Relaxed surfaces of Cd3TeSe2 (Fdd2)

Miller indices refer to the conventional cell with roughly a = 9.0 Å, b = 26.9 Å, c = 12.7 Å. A slab's termination, or an adsorbate's site, needn't be the most stable one. Unless it was free, the lattice is the bulk crystal's, which may come from another functional.

A (010) slab (12 Cd, 8 Se and 4 Te atoms), relaxed in r2SCAN+rVV10:
24
Lattice="7.6363 0 0 -2.5419 7.2008 0 0 0 25.4971" pbc="T T F"
Te 3.81 2.686 6.966
Se -1.215 6.272 7.055
Cd 6.172 3.822 7.823
Cd 3.554 0.092 7.885
Cd -2.485 7.155 9.169
Cd 2.654 3.519 9.374
Se 0.138 2.601 9.465
Se 2.689 6.197 9.547
Te -1.153 6.244 11.528
Se 3.938 2.617 11.568
Cd -1.174 3.435 11.628
Cd 1.508 7.157 11.752
Cd 2.779 3.557 13.745
Se 2.667 6.217 13.929
Cd -2.445 7.035 13.869
Te 0.118 2.644 13.969
Se 3.96 2.597 15.95
Se -1.133 6.201 16.032
Cd 1.383 7.119 16.123
Cd -1.214 3.555 16.329
Cd 2.283 3.692 17.612
Cd 7.442 0.221 17.674
Se 0.056 2.672 18.442
Te 2.539 6.286 18.531

A (100) slab (36 Cd, 24 Se and 12 Te atoms), relaxed in r2SCAN+rVV10:
72
Lattice="12.4678 0 0 -6.2339 13.2311 0 0 0 25.6018" pbc="T T F"
Te 1.545 2.121 6.948
Te 1.349 11.127 6.941
Se 7.654 2.251 7.107
Se 1.442 6.6 7.135
Se -4.628 10.963 7.104
Se 7.708 6.629 7.173
Cd 2.71 4.464 7.85
Cd 2.603 8.817 7.762
Cd 8.925 0.13 7.885
Cd 8.851 4.415 7.851
Cd -3.514 8.769 7.925
Cd -3.407 13.097 7.908
Cd 6.269 11.094 9.188
Cd 0.106 2.096 9.34
Cd 6.177 2.207 9.271
Cd 6.296 6.507 9.378
Cd 0.122 6.727 9.398
Cd 0.023 11.056 9.403
Se 4.684 4.393 9.548
Se 4.711 13.222 9.521
Te -1.476 4.422 9.589
Se -1.479 8.847 9.556
Te 4.683 8.804 9.57
Se 4.739 0.006 9.654
Se 1.576 2.232 11.594
Te 7.819 2.154 11.616
Se 7.812 6.614 11.605
Se 1.594 10.996 11.595
Te -4.669 11.083 11.606
Cd 3.091 4.423 11.703
Se 1.587 6.62 11.664
Cd -3.087 8.753 11.683
Cd 3.197 0.14 11.842
Cd 3.229 13.093 11.756
Cd 9.371 4.487 11.904
Cd 3.084 8.807 11.913
Cd -0.033 2.191 13.689
Cd 0.02 11.103 13.698
Cd 0.112 6.478 13.846
Cd 6.314 6.755 13.76
Se 10.938 0.004 13.938
Cd 6.264 2.137 13.919
Cd 6.208 11.039 13.899
Se -1.523 4.381 14.007
Te 4.682 4.468 13.996
Te -1.532 8.77 13.986
Se 4.693 8.847 14.008
Se -1.538 13.229 13.997
Se 7.855 6.621 15.947
Te 1.567 2.188 16.032
Se 7.872 2.231 16.046
Te 1.641 11.038 16.013
Se 1.594 6.607 16.081
Se -4.667 11.009 16.054
Cd 9.473 0.111 16.203
Cd 9.374 4.44 16.199
Cd -3.055 13.123 16.224
Cd 3.223 8.712 16.262
Cd -3.173 8.823 16.331
Cd 3.152 4.478 16.414
Cd 5.837 2.153 17.676
Cd 5.944 6.481 17.694
Cd -0.426 6.745 17.717
Cd -0.514 2.201 17.84
Cd -0.5 11.031 17.75
Cd 5.827 11.08 17.752
Se 4.591 0.014 18.429
Se 4.723 4.348 18.498
Se -1.697 8.867 18.495
Se 4.559 13.216 18.467
Te -1.768 4.511 18.661
Te 4.662 8.737 18.654

A (132) slab (60 Cd, 40 Se and 20 Te atoms), relaxed in r2SCAN+rVV10 with the first 24 atoms held:
120
Lattice="18.7072 0 0 6.2387 17.6409 0 0 0 23.428" pbc="T T F"
Cd 12.878 0.42 11.649
Cd 8.743 1.751 11.603
Cd 14.978 6.169 11.599
Se 6.179 1.087 11.7
Te 2.008 2.557 11.683
Se 16.593 4.056 11.735
Cd 19.117 4.865 11.697
Se 12.415 5.5 11.698
Se 8.323 7.016 11.744
Se 4.122 8.466 11.735
Te 18.73 9.972 11.747
Se 14.56 11.423 11.745
Cd 17.088 12.249 11.731
Se 10.359 12.876 11.734
Cd 12.924 13.495 11.743
Te 20.722 15.771 11.693
Cd 23.383 16.668 11.726
Se 16.596 17.286 11.734
Cd 4.717 3.281 11.82
Cd 10.898 7.676 11.829
Cd 6.693 9.112 11.795
Cd 21.432 10.733 11.753
Te 6.264 14.365 11.757
Cd 8.963 15.136 11.757
Te 16.629 3.9 7.037
Te 12.36 5.304 6.98
Te 18.611 9.84 6.968
Te 16.643 17.223 7.018
Se 2.031 2.424 7.131
Se 6.175 1.014 7.178
Se 8.207 6.76 7.162
Se 4.009 8.31 7.187
Se 14.481 11.258 7.213
Se 10.26 12.804 7.17
Se 6.193 14.356 7.171
Se 20.78 15.731 7.184
Cd 8.62 1.523 7.847
Cd 4.477 2.84 7.821
Cd 14.915 5.921 7.81
Cd 10.648 7.308 7.772
Cd 6.505 8.588 7.788
Cd 12.75 13.085 7.789
Cd 12.982 0.03 7.896
Cd 19.211 4.363 7.9
Cd 21.185 10.276 7.869
Cd 16.913 11.822 7.875
Cd 8.655 14.694 7.908
Cd 23.214 16.167 7.925
Cd 1.507 1.06 9.313
Cd 5.635 12.991 9.338
Cd 20.23 14.29 9.312
Cd 18.158 8.472 9.376
Cd 9.853 11.563 9.448
Cd 11.874 17.402 9.42
Se 17.638 0.444 9.549
Cd 16.126 2.652 9.497
Cd 11.928 4.059 9.46
Cd 7.919 5.585 9.501
Cd 3.537 7.129 9.485
Se 15.594 7.735 9.538
Cd 14.164 9.992 9.498
Te 7.194 10.657 9.493
Se 21.819 12.166 9.533
Te 13.5 15.107 9.515
Cd 16.21 15.91 9.457
Se 13.542 1.928 9.58
Se 9.355 3.335 9.564
Te 5.202 4.857 9.554
Se 19.712 6.308 9.554
Te 11.447 9.245 9.558
Se 17.65 13.663 9.551
Se 9.343 16.585 9.557
Se 17.672 0.415 13.928
Te 9.302 3.334 13.871
Se 5.181 4.878 13.89
Se 19.729 6.305 13.855
Te 15.547 7.723 13.878
Se 11.41 9.284 13.874
Se 7.22 10.687 13.874
Cd 9.793 11.426 13.939
Se 21.844 12.172 13.934
Se 17.667 13.644 13.912
Se 9.366 16.61 13.918
Te 13.54 1.889 13.955
Cd 16.247 2.659 14.014
Cd 11.966 4.217 14.021
Cd 7.73 5.671 14.001
Cd 3.59 7.034 13.956
Cd 13.968 10.048 13.976
Te 13.502 15.1 13.973
Cd 16.212 15.871 13.995
Cd 11.908 17.425 14.004
Cd 1.535 1.108 14.089
Cd 18.236 8.491 14.13
Cd 5.705 12.874 14.121
Cd 20.248 14.301 14.078
Cd 16.92 11.737 15.521
Cd 23.157 16.135 15.517
Cd 8.693 1.297 15.636
Cd 4.633 2.989 15.588
Cd 19.087 4.461 15.566
Cd 10.876 7.412 15.595
Cd 6.587 8.891 15.634
Cd 21.032 10.334 15.579
Cd 8.594 14.738 15.551
Cd 14.898 5.717 15.658
Cd 12.797 13.09 15.727
Cd 19.064 17.48 15.661
Se 6.192 1.034 16.25
Se 16.651 3.935 16.272
Se 12.415 5.457 16.291
Se 18.592 9.919 16.3
Se 14.499 11.231 16.262
Se 6.139 14.315 16.266
Se 20.743 15.621 16.294
Se 16.594 17.076 16.299
Te 4.005 8.321 16.418
Te 10.177 12.653 16.439
Te 2.066 2.48 16.479
Te 8.304 6.908 16.457

A (001) slab (24 Cd, 16 Se and 8 Te atoms), relaxed in r2SCAN+rVV10 with the first 18 atoms held:
48
Lattice="8.8207 0 0 -4.4103 13.2311 0 0 0 26.9674" pbc="T T F"
Se 0 0 11.945
Se 4.41 0 11.944
Se 0.001 4.365 11.927
Te 4.4 4.475 11.925
Te 0.01 8.756 11.925
Se 4.409 8.866 11.927
Cd 2.209 0.154 13.424
Cd 2.201 13.077 13.424
Cd 2.107 4.444 13.544
Cd 6.709 4.488 13.504
Cd -2.299 8.743 13.504
Cd 2.303 8.787 13.544
Te 6.605 2.14 15.041
Se 2.207 2.251 15.044
Se 2.204 10.98 15.044
Te -2.195 11.091 15.041
Se -2.205 6.616 15.061
Se 2.205 6.616 15.062
Cd 6.698 0.099 8.572
Te 2.208 1.782 8.649
Cd 2.263 4.41 8.623
Te 2.246 10.71 8.64
Cd -2.154 8.836 8.739
Se 6.655 2.539 8.847
Se 6.56 6.385 8.774
Se 2.149 6.865 8.752
Se -2.203 11.29 8.82
Cd -0.038 6.466 10.286
Cd 4.346 6.758 10.287
Cd 4.477 2.136 10.356
Cd -0.02 2.176 10.412
Cd -0.017 11.109 10.35
Cd 4.472 11.069 10.41
Cd 4.4 6.533 16.573
Cd -0.007 6.689 16.572
Cd 0.083 2.156 16.661
Cd 4.317 2.173 16.66
Cd 0.101 11.063 16.659
Cd 4.316 11.071 16.661
Se 4.105 4.381 18.15
Se -0.285 8.857 18.136
Se 4.65 0.006 18.22
Se 8.565 0.001 18.235
Cd 6.562 4.386 18.311
Te 0.367 4.461 18.339
Te 4.767 8.77 18.331
Cd -2.213 13.137 18.309
Cd 2.152 8.748 18.396

A (010) slab (24 Cd, 16 Se and 8 Te atoms), relaxed in r2SCAN+rVV10 with the first 24 atoms held:
48
Lattice="7.6363 0 0 -2.5419 7.2008 0 0 0 38.7282" pbc="T T F"
Se 2.593 6.267 13.806
Te 0.051 2.678 13.916
Cd 2.697 3.615 13.885
Cd 5.101 7.082 13.928
Cd 3.811 0 15.903
Se 3.88 2.658 16.056
Se -1.211 6.259 16.056
Cd -1.273 3.607 16.21
Cd 0.114 0.034 18.184
Cd 2.583 3.455 18.227
Te 2.586 6.262 18.197
Se 0.048 2.669 18.307
Se 3.866 2.669 20.421
Cd 3.932 0.034 20.544
Cd 6.402 3.455 20.501
Te -1.232 6.262 20.532
Cd 2.545 3.607 22.518
Se 0.062 2.658 22.672
Se 2.608 6.259 22.672
Cd 7.629 0 22.826
Te 3.869 2.678 24.812
Cd -1.122 3.615 24.843
Cd 1.282 7.082 24.8
Se -1.225 6.267 24.923
Te 3.701 2.779 6.993
Se -1.326 6.349 7.05
Cd 6.079 3.9 7.825
Cd 3.447 0.169 7.853
Cd 7.607 0.021 9.185
Cd 2.569 3.586 9.425
Se 0.047 2.671 9.456
Se 2.593 6.271 9.495
Te -1.26 6.303 11.55
Se 3.824 2.699 11.638
Cd 6.35 3.496 11.6
Cd 3.934 0.042 11.664
Cd 0.116 0.042 27.064
Se 0.006 2.699 27.09
Cd 2.532 3.496 27.128
Te 2.558 6.303 27.179
Se -1.225 6.271 29.233
Se 3.866 2.671 29.272
Cd -1.249 3.586 29.303
Cd 3.789 0.021 29.543
Cd 7.266 0.169 30.875
Cd 2.261 3.9 30.903
Te -0.117 2.779 31.735
Se 2.492 6.349 31.678
